Relaxed structures: F-43m ZnTe(110) on P21/m HfSe3(001)

3 cells of ZnTe(110) on 4 of HfSe3(001), with [1-1-2] along [010]; the film is strained by +2.0% and −0.1% in the plane and −0.5% along its normal. The learned potential PET-MAD placed the film on the substrate, for up to three pairs of terminations. DFT then relaxed up to 6 Å on each side of the interface, with the rest of the substrate held and the rest of the film rigid, and the same atoms of each slab alone.

The interface (24 Hf, 72 Se, 27 Te and 27 Zn atoms), relaxed in r2SCAN+rVV10:
150
Lattice="7.4461 0 0 0 10.7531 0 0 0 60.48" pbc="T T F"
Se 0.925 2.143 7.326
Se 4.648 2.143 7.326
Se 0.932 5.163 7.305
Se 4.656 5.163 7.305
Se 0.925 7.519 7.326
Se 4.648 7.519 7.326
Se 0.932 10.54 7.305
Se 4.656 10.54 7.305
Hf 2.79 0.96 8.926
Hf 6.513 0.96 8.926
Hf 2.79 6.336 8.926
Hf 6.513 6.336 8.926
Se 2.792 3.65 9.916
Se 6.516 3.65 9.916
Se 2.792 9.026 9.916
Se 6.516 9.026 9.916
Se 0.93 0.956 10.896
Se 4.653 0.956 10.896
Se 0.93 6.333 10.896
Se 4.653 6.333 10.896
Hf 0.931 3.645 11.883
Hf 4.654 3.645 11.883
Hf 0.931 9.022 11.883
Hf 4.654 9.022 11.883
Se 2.792 2.452 13.481
Se 6.515 2.452 13.481
Se 2.792 4.816 13.513
Se 6.515 4.816 13.513
Se 2.792 7.828 13.481
Se 6.515 7.828 13.481
Se 2.792 10.193 13.513
Se 6.515 10.193 13.513
Se 0.931 1.014 16.723
Se 4.654 1.014 16.723
Se 0.931 6.39 16.723
Se 4.654 6.39 16.723
Se 0.931 3.378 16.755
Se 4.654 3.378 16.755
Se 0.931 8.754 16.755
Se 4.654 8.754 16.755
Hf 2.792 2.184 18.353
Hf 6.515 2.184 18.353
Hf 2.792 7.561 18.353
Hf 6.515 7.561 18.353
Se 2.792 4.875 19.332
Se 6.515 4.875 19.332
Se 2.792 10.252 19.332
Se 6.515 10.252 19.332
Se 0.931 2.185 20.319
Se 4.654 2.185 20.319
Se 0.931 7.561 20.319
Se 4.654 7.561 20.319
Hf 0.931 4.876 21.298
Hf 4.654 4.876 21.298
Hf 0.931 10.253 21.298
Hf 4.654 10.253 21.298
Se 2.792 0.67 22.928
Se 6.515 0.67 22.928
Se 2.792 3.683 22.896
Se 6.515 3.683 22.896
Se 2.792 6.047 22.928
Se 6.515 6.047 22.928
Se 2.792 9.059 22.896
Se 6.515 9.059 22.896
Se 0.931 2.244 26.139
Se 4.654 2.244 26.139
Se 0.931 7.621 26.139
Se 4.654 7.621 26.139
Se 0.931 4.609 26.171
Se 4.654 4.609 26.171
Se 0.931 9.985 26.171
Se 4.654 9.985 26.171
Hf 2.792 3.415 27.768
Hf 6.515 3.415 27.768
Hf 2.792 8.792 27.768
Hf 6.515 8.792 27.768
Se 2.792 0.716 28.744
Se 6.519 0.741 28.74
Se 2.792 6.097 28.756
Se 6.514 6.111 28.759
Se 0.927 3.415 29.738
Se 4.658 3.416 29.737
Se 0.935 8.79 29.737
Se 4.649 8.788 29.736
Hf 0.932 0.729 30.714
Hf 4.658 0.725 30.703
Hf 0.931 6.102 30.728
Hf 4.65 6.104 30.73
Se 2.821 1.973 32.212
Se 6.498 10.224 32.19
Se 6.504 4.868 32.29
Se 2.797 7.334 32.284
Se 6.534 1.821 32.449
Se 2.782 4.973 32.407
Se 6.526 7.231 32.419
Se 2.774 10.374 32.453
Te 2.004 2.609 35.749
Te 4.526 6.172 35.748
Te 7.009 9.752 35.777
Zn 1.807 0.114 36.405
Zn 4.259 3.688 36.42
Zn 6.764 7.263 36.431
Zn 0.908 3.411 37.987
Zn 3.407 7 37.968
Zn 5.887 10.583 37.99
Te 5.866 2.499 38.062
Te 0.922 6.08 38.071
Te 3.399 9.671 38.056
Te 2.128 2.512 40.171
Zn 4.612 3.434 40.199
Te 4.613 6.101 40.167
Zn 7.098 7.016 40.199
Te 7.098 9.682 40.176
Zn 2.137 10.598 40.194
Te 5.865 2.508 42.321
Zn 0.898 3.428 42.322
Te 0.901 6.092 42.321
Zn 3.38 7.012 42.322
Te 3.383 9.677 42.321
Zn 5.862 10.597 42.322
Te 2.142 2.508 44.462
Zn 4.621 3.428 44.463
Te 4.624 6.092 44.462
Zn 7.103 7.012 44.463
Te 7.106 9.677 44.462
Zn 2.139 10.597 44.463
Te 5.865 2.508 46.604
Zn 0.898 3.428 46.605
Te 0.901 6.092 46.604
Zn 3.38 7.012 46.605
Te 3.383 9.677 46.604
Zn 5.862 10.597 46.605
Zn 4.612 3.433 48.719
Zn 7.094 7.018 48.719
Zn 2.13 10.602 48.719
Te 2.129 2.514 48.756
Te 4.611 6.098 48.756
Te 7.093 9.682 48.756
Te 5.871 2.505 50.857
Zn 0.907 3.423 50.948
Te 0.907 6.09 50.857
Zn 3.389 7.007 50.948
Te 3.389 9.674 50.857
Zn 5.871 10.592 50.948
Zn 1.761 0.127 52.469
Zn 4.243 3.711 52.469
Zn 6.725 7.296 52.469
Te 2.017 2.605 53.187
Te 4.499 6.189 53.187
Te 6.982 9.774 53.187

The strained slab of F-43m ZnTe(110) alone (27 Te and 27 Zn atoms), relaxed in r2SCAN+rVV10:
54
Lattice="7.4461 0 0 0 10.7531 0 0 0 30.72" pbc="T T F"
Te 2.022 2.6 6.638
Te 4.504 6.183 6.635
Te 6.984 9.768 6.636
Zn 1.762 0.123 7.354
Zn 4.245 3.709 7.356
Zn 6.726 7.293 7.354
Zn 0.91 3.419 8.877
Zn 3.393 7.002 8.875
Zn 5.875 10.587 8.876
Te 5.873 2.501 8.969
Te 0.909 6.086 8.967
Te 3.392 9.669 8.968
Te 2.132 2.511 11.067
Zn 4.611 3.429 11.106
Te 4.613 6.094 11.066
Zn 7.097 7.015 11.105
Te 7.096 9.678 11.067
Zn 2.132 10.598 11.104
Te 5.87 2.502 13.218
Zn 0.902 3.422 13.219
Te 0.906 6.086 13.218
Zn 3.384 7.006 13.219
Te 3.388 9.671 13.218
Zn 5.866 10.591 13.219
Te 2.147 2.502 15.36
Zn 4.625 3.422 15.36
Te 4.629 6.086 15.36
Zn 7.107 7.006 15.36
Te 7.111 9.671 15.36
Zn 2.143 10.591 15.36
Te 5.87 2.502 17.501
Zn 0.902 3.422 17.502
Te 0.906 6.086 17.501
Zn 3.384 7.006 17.502
Te 3.388 9.671 17.501
Zn 5.866 10.591 17.502
Zn 4.616 3.427 19.616
Zn 7.098 7.011 19.616
Zn 2.134 10.596 19.616
Te 2.134 2.508 19.653
Te 4.616 6.092 19.653
Te 7.098 9.677 19.653
Te 5.875 2.499 21.754
Zn 0.912 3.417 21.845
Te 0.911 6.084 21.754
Zn 3.394 7.001 21.845
Te 3.393 9.668 21.754
Zn 5.876 10.586 21.845
Zn 1.766 0.121 23.367
Zn 4.248 3.705 23.367
Zn 6.73 7.29 23.367
Te 2.022 2.599 24.085
Te 4.504 6.183 24.085
Te 6.986 9.768 24.085
